Relaxed structures: amorphous SiO2/HfO2 with an oxide layer of 50% Ge and 50% V

Each slab has the added oxide between SiO2 below and HfO2 above. Learned potentials melted, quenched and relaxed it. DFT then relaxed only its middle, for up to 12 steps.

A slab (Ge4Hf24O114Si24V4), relaxed in r2SCAN:
170
Lattice="10.5 0 0 0 10.5 0 0 0 30" pbc="T T F"
O 0.493 5.216 5.295
O 2.573 7.153 5.483
O 10.473 7.84 5.738
O 10.097 2.412 5.899
Si 1.056 6.641 5.921
O 5.292 7.533 6.003
O 3.752 9.564 6.035
O 7.954 8.522 6.148
Si 0.107 3.94 6.287
Si 3.743 7.962 6.335
O 7.368 5.939 6.363
O 5.491 1.182 6.502
Si 6.806 7.455 6.619
O 10.063 10.273 6.625
Si 9.496 8.738 6.691
O 2.925 1.389 6.774
Si 4.159 0.345 6.928
O 8.011 1.134 7.035
Si 9.605 1.288 7.007
O 1.523 3.655 6.992
O 6.892 3.44 7.156
O 9.396 4.462 7.225
Si 6.64 1.864 7.433
Si 7.82 4.749 7.388
O 1.114 6.364 7.513
Si 2.595 2.684 7.665
O 3.295 7.754 7.9
O 3.906 3.559 7.984
O 6.683 7.696 8.23
O 9.544 8.254 8.252
O 10.08 1.79 8.501
O 5.128 5.672 8.452
O 4.412 10.347 8.464
Si 2.109 6.927 8.645
O 7.615 5.301 8.907
O 6.284 1.548 8.998
O 2.072 2.208 9.101
Si 4.027 4.717 9.105
Si 6.416 6.373 9.115
O 2.71 5.606 9.312
Si 0.689 1.401 9.598
Si 10.345 8.753 9.594
Si 5.504 0.295 9.656
O 1.17 7.781 9.686
O 0.537 10.25 9.655
O 6.572 9.655 10.171
O 4.392 4.169 10.598
O 6.641 7.039 10.57
O 9.06 8.624 10.639
Si 7.445 8.491 10.909
O 4.841 0.881 11.015
O 0.324 2.019 11.043
Si 3.417 4.165 11.913
O 2.367 5.382 11.883
O 2.629 2.77 11.983
Si 1.224 2.086 12.402
O 6.872 5.061 12.457
O 4.601 6.943 12.47
O 7.209 8.251 12.507
Si 4.947 0.477 12.586
O 4.043 9.646 12.705
O 1.445 0.521 12.768
V 6.222 6.756 12.786
O 1.803 8.071 12.964
O 6.484 0.281 13.078
Ge 2.384 9.657 13.263
O 7.684 2.514 13.364
O 4.157 4.523 13.363
Hf 2.647 6.387 13.514
O 4.263 1.578 13.597
O 0.536 2.909 13.609
Si 7.625 4.132 13.579
O 9.125 4.709 13.676
Si 7.279 1.17 14.199
O 1.144 5.426 14.311
Si 0.026 4.274 14.375
O 6.158 6.527 14.432
O 8.593 0.498 14.873
O 6.703 4.17 14.941
Ge 5.101 4.887 14.871
O 2.522 9.711 14.98
Ge 4.573 1.876 15.294
O 6.221 1.337 15.455
O 3.926 6.168 15.487
O 4.311 3.524 15.819
O 10.143 4.029 15.936
O 0.542 0.59 16.159
Si 2.076 0.043 16.272
O 3.289 1.237 16.37
Ge 9.319 0.651 16.478
O 8.706 2.019 17.326
O 1.744 3.253 17.299
V 4.472 6.379 17.298
O 1.235 5.854 17.359
O 6.085 6.144 17.365
V 0.499 4.385 17.472
O 2.326 9.575 17.493
O 8.653 9.814 17.506
O 5.555 2.464 18.061
O 3.752 5.018 18.055
Hf 3.619 2.747 18.179
O 4.044 7.527 18.487
O 9.095 4.578 18.611
Hf 7.447 2.623 18.747
O 9.077 7.709 18.995
V 7.896 9.426 19.034
O 0.771 0.724 19.11
O 6.657 8.13 19.12
O 6.941 0.481 19.203
O 3.623 0.984 19.293
O 1.018 4.406 19.327
Hf 7.779 6.135 19.312
O 6.646 4.411 19.369
Hf 2.264 6.02 19.439
O 1.422 7.85 19.397
Hf 2.2 9.872 19.421
O 3.553 3.531 20.003
O 8.85 2.473 20.308
O 8.935 9.727 20.396
Hf 5.2 0.656 20.582
Hf 10.066 4.209 20.633
Hf 10.297 7.787 20.622
Hf 5.073 7.868 20.594
O 3.813 9.425 20.636
Hf 10.209 0.971 20.698
Hf 5.117 4.415 20.708
O 3.84 6.157 20.683
O 9.002 6.001 20.871
O 6.351 6.233 21.049
O 6.004 2.489 21.08
O 1.01 6.081 21.138
O 0.785 2.591 21.232
O 6.237 9.532 21.214
O 0.9 9.617 21.156
O 5.034 0.827 22.789
O 10.285 0.824 22.785
O 5.034 4.331 22.791
O 10.286 4.325 22.781
O 5.034 7.827 22.792
O 10.283 7.824 22.782
O 2.314 0.824 22.988
O 7.564 0.823 22.975
O 2.315 4.322 22.985
O 7.564 4.323 22.976
O 2.314 7.825 22.987
O 7.561 7.821 22.983
Hf 1.201 2.573 23.27
Hf 6.449 2.573 23.266
Hf 1.202 6.073 23.267
Hf 6.447 6.071 23.274
Hf 1.2 9.573 23.27
Hf 6.449 9.573 23.269
Hf 3.788 0.823 24.377
Hf 9.035 0.821 24.367
Hf 3.787 4.323 24.378
Hf 9.037 4.321 24.366
Hf 3.787 7.823 24.378
Hf 9.038 7.82 24.368
O 5.084 2.577 24.743
O 10.332 2.576 24.741
O 10.333 6.071 24.738
O 5.086 9.576 24.747
O 10.333 9.57 24.741
O 2.642 2.574 24.802
O 7.891 2.571 24.79
O 2.641 6.074 24.798
O 5.084 6.074 24.753
O 7.892 6.069 24.796
O 2.643 9.574 24.801
O 7.892 9.574 24.791

A slab (Ge4Hf24O114Si24V4), relaxed in r2SCAN:
170
Lattice="10.5 0 0 0 10.5 0 0 0 30" pbc="T T F"
O 1.396 0.926 5.444
O 4.021 1.155 5.486
O 2.792 8.955 5.491
O 6.609 2.054 5.639
O 0.823 3.657 5.749
Si 2.76 0.124 5.904
O 9.337 1.757 5.891
O 4.261 6.503 5.941
O 4.731 3.863 6.014
Si 0.438 2.083 6.134
Si 5.057 2.26 6.172
O 1.676 6.366 6.338
Si 2.963 7.455 6.321
Si 7.914 2.068 6.644
O 9.622 5.495 6.55
Si 0.707 5.04 6.688
Si 5.08 5.308 6.739
O 6.716 5.609 6.752
O 8.079 3.522 7.348
Si 8.201 5.135 7.321
O 2.84 0.066 7.523
O 0.707 1.94 7.716
O 7.493 1.018 7.835
O 5.08 1.998 7.785
O 3.342 8.028 7.799
O 5.368 9.921 8.098
O 1.086 4.467 8.2
O 4.499 5.243 8.268
Si 3.788 9.513 8.292
Si 6.01 0.874 8.514
O 8.447 5.785 8.778
Si 0.792 3.009 8.919
O 9.825 2.952 9.594
O 6.211 6.764 9.75
Si 5.152 5.51 9.753
O 8.494 8.233 9.756
O 3.348 9.542 9.835
O 6.074 4.155 9.902
Si 7.839 6.736 9.92
O 0.593 9.043 9.925
O 5.987 1.354 10.046
O 1.817 2.488 10.1
O 9.159 0.372 10.174
Si 9.554 9.303 10.407
Si 9.318 1.911 10.732
Si 6.383 2.788 10.723
Si 2.016 9.263 10.716
O 4.06 5.877 10.956
O 7.919 2.58 11.19
O 8.179 6.001 11.342
O 2.312 7.888 11.528
O 1.853 0.127 11.571
Si 1.583 1.732 11.563
O 10.482 1.922 11.882
O 5.463 3.028 12.003
O 9.477 8.997 11.993
Si 3.339 6.791 12.141
O 2.566 2.344 12.684
O 7.644 0.086 12.862
Si 7.652 6.222 12.862
O 7.248 7.811 12.857
O 4.444 7.628 13.014
Si 8.267 9.085 13.062
O 6.454 5.175 13.252
O 2.513 5.907 13.256
Si 5.825 3.678 13.442
O 4.76 1.008 13.677
Ge 6.5 0.84 13.976
Si 3.576 2.142 13.954
O 8.818 6.043 13.978
O 6.873 2.619 14.106
O 4.381 3.576 14.197
O 6.052 9.515 14.448
O 9.004 8.86 14.496
V 4.81 8.415 14.559
Si 1.794 5.89 14.723
O 0.736 7.116 14.862
O 0.967 4.488 14.958
Ge 9.511 7.259 15.037
O 2.777 1.593 15.225
O 3.515 9.237 15.164
O 10.332 1.771 15.535
O 7.472 0.752 15.587
O 5.276 7.165 15.732
O 2.848 6.04 15.967
V 0.268 3.417 16.179
V 9.13 0.748 16.299
Hf 3.446 0.319 16.646
O 8.91 7.015 16.656
O 9.415 4.054 16.907
V 4.296 6.353 16.958
O 9.318 9.68 16.962
O 5.358 10.028 17.076
O 4.646 2.002 17.171
O 1.787 10.008 17.249
Hf 6.413 1.325 17.315
O 5.175 4.994 17.253
O 1.345 3.283 17.432
O 8.721 1.617 17.583
Ge 8.894 8.252 17.922
O 4.234 7.586 18.21
O 6.867 2.896 18.672
O 7.324 8.149 18.706
O 10.407 8.064 18.794
O 3.375 5.312 18.932
O 6.844 0.265 18.957
Hf 8.651 4.206 19.046
O 7.086 5.392 19.04
Hf 5.439 9.267 19.049
O 3.607 10.35 18.971
O 0.005 5.159 19.064
Hf 1.454 9.579 19.138
O 0.102 0.473 19.229
Hf 5.145 3.99 19.263
O 3.408 2.83 19.377
Hf 1.749 4.019 19.381
O 8.88 2.597 20.285
O 1.909 7.799 20.253
Hf 3.586 6.66 20.444
Hf 3.655 1.199 20.541
Hf 7.122 1.458 20.53
O 1.059 2.586 20.524
Hf 0.041 6.696 20.48
Hf 7.199 6.775 20.524
O 5.344 7.794 20.505
Ge 10.239 1.385 20.682
O 5.408 2.522 20.723
O 8.876 7.723 20.82
O 5.189 5.228 20.888
O 8.778 5.222 20.912
O 5.326 10.464 20.919
O 1.987 0.015 20.98
O 1.835 5.328 20.985
O 8.8 0.259 21.074
O 0.053 1.189 22.603
O 3.563 1.189 22.605
O 7.053 1.19 22.606
O 0.058 6.441 22.603
O 3.561 6.438 22.604
O 7.055 6.44 22.604
O 0.058 3.909 22.792
O 3.56 3.908 22.794
O 7.062 3.91 22.796
O 0.053 9.161 22.806
O 3.557 9.16 22.803
O 7.052 9.159 22.805
Hf 1.809 5.024 23.081
Hf 5.31 5.026 23.081
Hf 8.809 5.024 23.082
Hf 1.805 10.271 23.087
Hf 5.305 10.276 23.093
Hf 8.802 10.273 23.09
Hf 0.056 2.437 24.186
Hf 3.557 2.437 24.188
Hf 7.058 2.438 24.19
Hf 0.054 7.683 24.193
Hf 3.556 7.684 24.192
Hf 7.052 7.684 24.194
O 1.806 1.138 24.559
O 5.306 1.141 24.569
O 8.803 1.138 24.562
O 1.806 3.579 24.606
O 5.308 3.584 24.607
O 8.81 3.582 24.612
O 1.805 6.384 24.559
O 5.306 6.386 24.563
O 8.806 6.386 24.561
O 1.805 8.827 24.615
O 5.303 8.831 24.622
O 8.801 8.828 24.617

A slab (Ge4Hf24O114Si24V4), relaxed in r2SCAN:
170
Lattice="10.5 0 0 0 10.5 0 0 0 30" pbc="T T F"
O 1.267 0.123 5.499
O 0.49 7.967 5.603
O 6.557 0.323 5.693
O 2.345 2.781 5.671
O 9.202 10.196 5.74
O 3.813 0.568 5.811
O 9.549 5.747 5.992
Si 2.338 1.19 6.128
O 5.148 8.707 6.1
Si 0.176 9.542 6.071
O 1.743 5.409 6.156
O 7.135 4.186 6.317
O 4.388 4.452 6.384
Si 0.481 6.482 6.389
O 7.004 6.656 6.412
Si 5.132 10.328 6.356
Si 2.765 4.144 6.526
Si 7.849 10.387 6.624
Si 8.097 5.47 6.692
Si 6.256 7.944 7.031
Si 5.749 4.013 7.207
O 7.51 8.94 7.295
O 2.82 8.416 7.533
O 1.971 1.234 7.712
O 0.181 9.492 7.685
O 5.652 2.505 7.761
O 7.8 0.941 7.886
O 5.297 0.058 7.982
O 0.517 6.892 7.963
O 2.685 3.723 8.096
O 8.501 5.274 8.268
O 5.387 7.601 8.362
Si 6.307 1.23 8.533
Si 3.81 7.731 8.456
O 5.978 4.854 8.598
Si 2.272 2.344 8.841
Si 0.326 8.301 8.753
Si 7.348 5.269 9.397
O 9.407 8.217 9.571
O 3.447 6.959 9.806
O 3.414 1.761 9.929
O 1.375 8.546 9.941
O 7.221 6.758 9.991
O 6.27 1.252 10.138
O 1.284 2.666 10.15
O 7.077 9.326 10.323
Si 8.076 8.067 10.426
O 7.86 4.32 10.591
Si 2.244 7.485 10.761
Si 6.417 0.024 11.2
Si 2.485 2.188 11.229
O 1.453 6.211 11.296
O 4.969 10.048 11.843
O 8.367 7.802 12.02
O 2.848 8.3 11.997
O 3.256 3.348 12.097
Si 8.454 4.406 12.102
O 1.98 1.072 12.301
O 9.817 5.283 12.277
O 7.314 0.436 12.432
O 5.518 7.329 12.444
O 8.662 2.942 12.648
O 9.962 0.313 12.732
Si 0.749 5.854 12.704
Ge 4.405 8.641 12.697
Ge 7.149 6.951 12.928
O 7.328 5.222 12.992
Si 0.877 0.559 13.396
O 1.635 4.774 13.512
Si 3.044 3.957 13.594
Hf 8.495 1.296 13.684
O 0.798 7.17 13.698
O 4.199 4.912 14.241
O 3.738 8.542 14.326
O 1.39 9.826 14.326
O 0.481 1.743 14.515
Ge 1.995 8.216 14.486
O 2.838 2.749 14.631
O 7.355 7.462 14.575
O 6.55 1.397 14.744
O 8.68 9.964 15
O 9.257 5.627 15.113
O 8.434 3.08 15.278
Si 1.544 2.451 15.561
V 7.791 8.737 15.649
V 8.051 4.567 15.771
Si 4.68 5.211 15.8
O 6.282 4.773 15.905
O 6.268 9.431 16.04
O 0.919 3.871 16.119
O 4.663 6.812 16.137
O 1.906 7.366 16.128
V 6.314 0.729 16.237
Hf 0.226 5.583 16.533
O 1.967 1.488 16.738
O 3.654 4.524 16.837
O 4.865 1.144 16.922
O 8.498 8.048 17.067
O 7.704 1.111 17.203
Ge 3.49 7.555 17.225
O 8.869 4.755 17.381
O 3.739 9.21 17.6
Hf 3.13 0.657 18.1
O 0.965 5.745 18.373
O 3.554 6.483 18.64
Hf 2.824 4.465 18.702
O 3.711 2.677 18.765
O 6.555 6.357 18.789
O 6.533 9.763 18.841
O 1.508 10.202 18.753
O 1.097 3.063 18.91
Hf 7.762 8.086 19.003
O 6.854 2.916 19.052
Hf 7.805 0.919 19.181
Hf 7.88 4.757 19.321
O 9.029 9.667 19.527
O 9.012 6.635 19.63
O 9.54 1.681 19.899
O 4.154 0.75 20.005
Hf 5.165 2.702 20.211
O 4.216 4.584 20.223
V 0.318 2.812 20.339
O 9.578 4.276 20.308
Hf 0.319 6.186 20.319
Hf 5.146 6.405 20.311
Hf 0.39 9.996 20.253
Hf 5.244 9.67 20.437
O 4.14 8.1 20.559
O 0.995 8.081 20.708
O 6.597 1.063 20.82
O 1.543 4.602 20.798
O 6.729 8.057 20.818
O 1.308 1.302 20.89
O 6.656 4.758 20.872
O 0.205 2.869 22.461
O 5.452 2.874 22.466
O 0.197 6.372 22.465
O 5.449 6.368 22.451
O 0.198 9.863 22.466
O 5.452 9.864 22.459
O 2.729 2.867 22.66
O 7.978 2.871 22.654
O 2.723 6.368 22.653
O 7.976 6.371 22.663
O 2.726 9.866 22.654
O 7.977 9.872 22.667
Hf 1.614 1.117 22.945
Hf 6.865 1.121 22.95
Hf 1.613 4.617 22.944
Hf 6.862 4.621 22.945
Hf 1.608 8.118 22.948
Hf 6.864 8.12 22.945
Hf 4.198 2.868 24.049
Hf 9.449 2.87 24.043
Hf 4.199 6.367 24.036
Hf 4.198 9.865 24.042
Hf 9.447 6.369 24.052
Hf 9.45 9.869 24.053
O 0.242 1.119 24.416
O 5.491 1.117 24.417
O 0.242 4.621 24.416
O 5.492 4.624 24.417
O 0.241 8.12 24.426
O 5.491 8.114 24.412
O 3.051 1.116 24.473
O 8.303 1.126 24.478
O 3.051 4.619 24.47
O 8.3 4.618 24.473
O 3.051 8.117 24.469
O 8.299 8.121 24.478

A slab (Ge4Hf24O114Si24V4), relaxed in r2SCAN:
170
Lattice="10.5 0 0 0 10.5 0 0 0 30" pbc="T T F"
O 7.506 3.908 5.351
O 5.923 6.235 5.541
O 10.264 2.8 5.628
Si 8.931 3.667 6.137
Si 6.281 4.722 6.112
O 4.933 3.802 6.184
O 3.517 6.931 6.17
O 5.306 8.948 6.183
O 1.143 0.468 6.259
O 2.437 2.69 6.265
O 9.44 5.187 6.447
Si 5.055 7.336 6.406
O 4.754 1.205 6.476
Si 0.943 2.064 6.544
O 1.452 8.335 6.665
Si 3.985 2.627 6.813
O 1.377 5.684 6.99
Si 4.836 10.209 7.141
Si 2.263 7.018 7.173
Si 1.723 9.815 7.243
O 8.547 2.899 7.52
O 6.855 5.044 7.601
O 3.308 9.922 7.569
Si 10.419 5.594 7.668
O 5.298 7.05 7.994
O 0.447 2.175 8.113
O 3.798 2.827 8.418
O 10.167 6.987 8.445
O 5.816 10.239 8.447
Si 6.586 6.3 8.586
Si 9.658 3 8.698
O 7.691 7.498 8.651
O 1.031 9.946 8.665
O 2.628 7.058 8.753
O 10.247 4.505 8.851
Si 9.074 7.645 9.413
O 9.575 9.072 9.868
Si 5.923 0.185 10.021
O 9.102 2.26 9.983
Si 4.204 2.708 9.974
O 5.495 1.749 10.104
O 6.613 5.696 10.109
Si 0.573 9.617 10.136
Si 2.155 7.039 10.35
O 4.541 4.161 10.598
O 7.426 10.465 10.6
O 2.93 2.111 10.8
O 8.838 6.816 10.755
O 1.614 8.53 10.757
O 0.966 6.026 10.905
O 0.42 0.45 11.017
O 4.985 9.899 11.124
O 3.464 6.528 11.172
Si 9.953 1.74 11.256
Si 7.673 5.854 11.335
O 0.482 2.958 11.534
O 8.704 4.642 11.766
Si 3.896 5.08 11.778
Si 2.034 2.777 11.982
Si 7.982 10.48 12.147
V 10.264 5.518 12.176
O 2.632 4.227 12.296
O 8.854 1.34 12.358
O 8.923 9.212 12.512
O 6.966 6.463 12.646
Si 5.154 10.088 12.748
O 9.723 6.76 12.996
O 4.805 5.242 13.088
O 6.692 10.436 13.098
O 4.319 0.87 13.273
O 1.945 1.865 13.308
O 4.703 8.764 13.541
O 0.471 4.671 13.556
Si 6.106 5.804 13.869
Ge 9.454 8.648 14.075
Si 3.024 1.059 14.191
O 0.631 8.135 14.243
O 6.952 4.644 14.589
O 2.475 10.158 14.685
O 9.214 3.145 14.988
O 9.65 10.232 14.975
O 6.57 2.031 15.107
O 5.699 6.785 15.094
O 8.323 7.794 15.053
Ge 10.357 4.431 15.171
Ge 4.648 8.165 15.191
Ge 1.752 8.754 15.396
O 3.302 1.981 15.522
V 7.49 3.234 15.534
O 3.028 7.574 15.493
O 9.758 5.752 16.086
O 1.235 3.909 16.181
O 5.006 9.23 16.518
O 0.838 1.245 16.569
V 1.999 2.396 16.611
V 9.533 0.148 16.652
O 8.6 1.415 16.749
Hf 8.697 7.177 16.926
O 1.019 9.088 16.935
O 8.348 9.348 17.085
O 7.316 3.653 17.224
O 2.547 2.746 18.198
O 7.489 6.173 18.225
Hf 4.831 9.701 18.433
O 3.043 0.292 18.545
O 9.664 8.002 18.538
O 10.086 2.977 18.599
O 2.679 5.529 18.551
O 10.043 0.112 18.672
O 6.536 0.397 18.663
O 10.106 5.463 18.694
Hf 8.451 4.215 18.751
Hf 1.476 9.455 18.898
Hf 1.245 4.258 19.005
O 3.383 8.348 18.998
O 6.241 8.413 19.151
Hf 8.123 9.462 19.167
O 4.747 2.734 20.019
Hf 3.085 1.637 20.128
Hf 10.051 1.604 20.12
O 8.057 2.743 20.066
Hf 2.981 6.686 20.056
Hf 6.679 6.722 20.12
Hf 6.351 1.638 20.225
Hf 10.003 6.846 20.184
O 1.209 7.959 20.201
O 1.344 2.768 20.437
O 4.845 5.949 20.528
O 1.276 0.236 20.558
O 4.73 0.198 20.609
O 8.25 5.386 20.577
O 8.287 7.996 20.593
O 8.336 0.295 20.666
O 1.246 5.471 20.676
O 3.028 1.41 22.288
O 6.529 1.414 22.288
O 10.03 1.409 22.289
O 3.027 6.658 22.272
O 6.525 6.662 22.271
O 10.031 6.658 22.275
O 3.028 4.128 22.472
O 6.53 4.133 22.475
O 10.032 4.128 22.47
O 3.028 9.383 22.479
O 6.53 9.387 22.482
O 10.028 9.383 22.479
Hf 1.281 5.245 22.754
Hf 4.778 5.244 22.753
Hf 8.282 5.245 22.751
Hf 1.279 10.497 22.771
Hf 4.779 10.497 22.77
Hf 8.28 10.498 22.772
Hf 3.029 2.66 23.87
Hf 6.53 2.662 23.87
Hf 10.031 2.663 23.869
Hf 3.027 7.904 23.861
Hf 6.528 7.905 23.861
Hf 10.028 7.906 23.862
O 1.282 1.363 24.247
O 4.78 1.363 24.245
O 8.28 1.365 24.247
O 1.282 6.609 24.23
O 4.777 6.608 24.229
O 8.277 6.61 24.225
O 1.279 3.807 24.288
O 4.778 3.806 24.286
O 8.282 3.808 24.285
O 4.777 9.049 24.29
O 1.277 9.05 24.292
O 8.279 9.051 24.294

A slab (Ge4Hf24O114Si24V4), relaxed in r2SCAN:
170
Lattice="10.5 0 0 0 10.5 0 0 0 30" pbc="T T F"
O 0.204 5.249 5.495
O 2.096 7.242 5.629
O 9.776 2.42 5.75
O 7.37 8.236 5.834
O 7.091 1.838 5.896
O 10 7.893 5.851
O 4.869 7.239 5.964
O 8.949 10.359 5.959
Si 0.604 6.722 6.116
Si 10.411 3.842 6.332
Si 8.625 1.405 6.382
Si 8.78 8.806 6.432
O 4.255 3.054 6.5
Si 3.409 7.758 6.473
O 3.461 9.398 6.498
Si 6.324 7.329 6.686
Si 5.748 2.313 6.783
O 1.421 3.504 6.915
O 7.015 5.874 6.875
O 9.135 4.276 7.245
O 5.224 0.851 7.304
Si 2.862 2.906 7.422
Si 3.783 0.12 7.529
O 2.651 1.291 7.491
O 6.499 3.457 7.655
Si 7.624 4.631 7.699
O 0.657 6.54 7.733
O 8.755 1.414 8.025
O 3.221 7.095 7.951
O 6.136 8.044 8.15
O 8.639 8.682 8.081
Si 1.826 6.92 8.775
O 3.176 3.6 8.88
Si 7.291 8.768 9.04
O 3.758 9.966 8.99
O 7.843 4.937 9.263
O 7.026 10.352 9.288
Si 8.233 0.952 9.482
O 1.651 8.413 9.487
O 1.742 5.703 9.811
Si 2.734 4.485 10.143
Si 2.651 9.564 10.114
O 7.879 2.343 10.192
O 9.343 0.216 10.439
O 2.073 0.537 10.523
Si 7.631 3.902 10.528
O 7.335 7.992 10.465
O 3.994 5.27 10.766
O 2.037 3.375 11.057
O 6.115 3.851 11.086
Si 1.95 1.822 11.525
O 3.193 8.881 11.48
O 8.638 4.39 11.699
Si 5.108 4.849 11.842
Si 9.861 0.535 11.941
O 0.402 1.753 11.934
V 6.812 7.734 12.132
O 6.061 6.13 12.224
O 5.569 8.919 12.378
O 3.103 1.755 12.662
O 8.21 7.998 12.948
Si 3.994 8.743 12.865
O 10.486 9.866 12.937
O 8.645 0.926 12.992
O 6.068 1.095 13.023
O 4.296 4.148 13.051
Si 8.695 4.237 13.309
O 3.843 7.258 13.574
Si 3.545 2.872 13.776
O 7.398 3.417 13.844
O 10.09 3.509 13.751
O 3.562 9.829 14.003
O 8.695 5.626 14.107
V 6.345 2.006 14.275
Ge 9.411 10.46 14.273
O 2.151 3.201 14.536
O 6.367 7.573 14.511
O 4.672 2.38 14.832
Si 0.733 3.905 14.844
O 1.059 5.478 15.009
Ge 4.817 7.035 15.058
Hf 8.258 7.241 15.077
O 8.883 9.158 15.302
O 7.359 1.256 15.462
O 10.019 0.859 15.653
O 1.386 9.108 15.733
V 3.011 9.52 15.686
O 5.119 5.47 15.828
O 4.105 8.212 16.147
O 10.493 3.646 16.277
Hf 8.824 2.439 16.372
O 10.003 7.164 16.437
V 0.729 5.985 16.72
O 3.14 0.233 16.799
O 7.284 3.871 16.757
O 7.335 6.555 16.768
Si 6.371 5.228 16.875
O 2.142 6.776 16.972
Hf 10.22 9.437 17.07
O 0.254 0.462 18.205
O 8.838 2.14 18.236
O 5.911 5.207 18.433
O 0.562 5.521 18.429
O 8.87 8.796 18.374
O 6.109 8.533 18.603
O 0.954 8.654 18.578
Hf 2.269 0.06 18.832
O 1.937 2.156 18.775
O 8.443 5.363 18.917
O 3.359 8.834 18.864
O 6.02 2.155 18.968
O 3.157 5.085 19.036
Hf 7.593 7.268 18.954
Hf 7.495 3.529 19.102
Hf 2.352 7.067 19.114
Ge 2.563 3.519 19.607
O 3.885 0.447 20.006
Hf 10.203 1.659 19.988
Hf 5.003 8.93 20.118
Hf 10.017 5.364 20.238
Hf 10.113 8.973 20.22
Hf 4.955 5.322 20.289
O 9.103 0.169 20.448
Ge 5.17 1.608 20.388
O 9.169 3.424 20.355
O 3.904 7.064 20.428
O 9.066 7.248 20.436
O 4.071 3.252 20.479
O 1.186 0.056 20.606
O 1.173 3.808 20.645
O 1.086 7.023 20.649
O 6.398 6.974 20.628
O 6.199 0.115 20.752
O 6.507 3.954 20.763
O 5.22 1.861 22.321
O 10.472 1.862 22.32
O 5.22 5.361 22.323
O 10.471 5.36 22.317
O 5.221 8.86 22.319
O 10.47 8.867 22.319
O 2.499 1.865 22.514
O 7.749 1.858 22.52
O 2.499 5.364 22.516
O 7.747 5.357 22.516
O 2.498 8.866 22.511
O 7.748 8.862 22.517
Hf 1.382 0.115 22.8
Hf 6.634 0.111 22.805
Hf 1.385 3.614 22.802
Hf 6.633 3.608 22.806
Hf 1.385 7.116 22.799
Hf 6.634 7.11 22.804
Hf 3.968 1.862 23.906
Hf 9.222 1.86 23.908
Hf 3.97 5.363 23.907
Hf 9.221 5.359 23.903
Hf 3.968 8.864 23.903
Hf 9.221 8.863 23.905
O 0.012 0.115 24.275
O 2.818 0.115 24.33
O 5.259 0.111 24.273
O 8.07 0.111 24.338
O 0.016 3.614 24.276
O 2.823 3.615 24.331
O 5.265 3.611 24.279
O 8.074 3.611 24.333
O 0.017 7.115 24.273
O 2.824 7.116 24.326
O 5.267 7.115 24.279
O 8.076 7.11 24.328
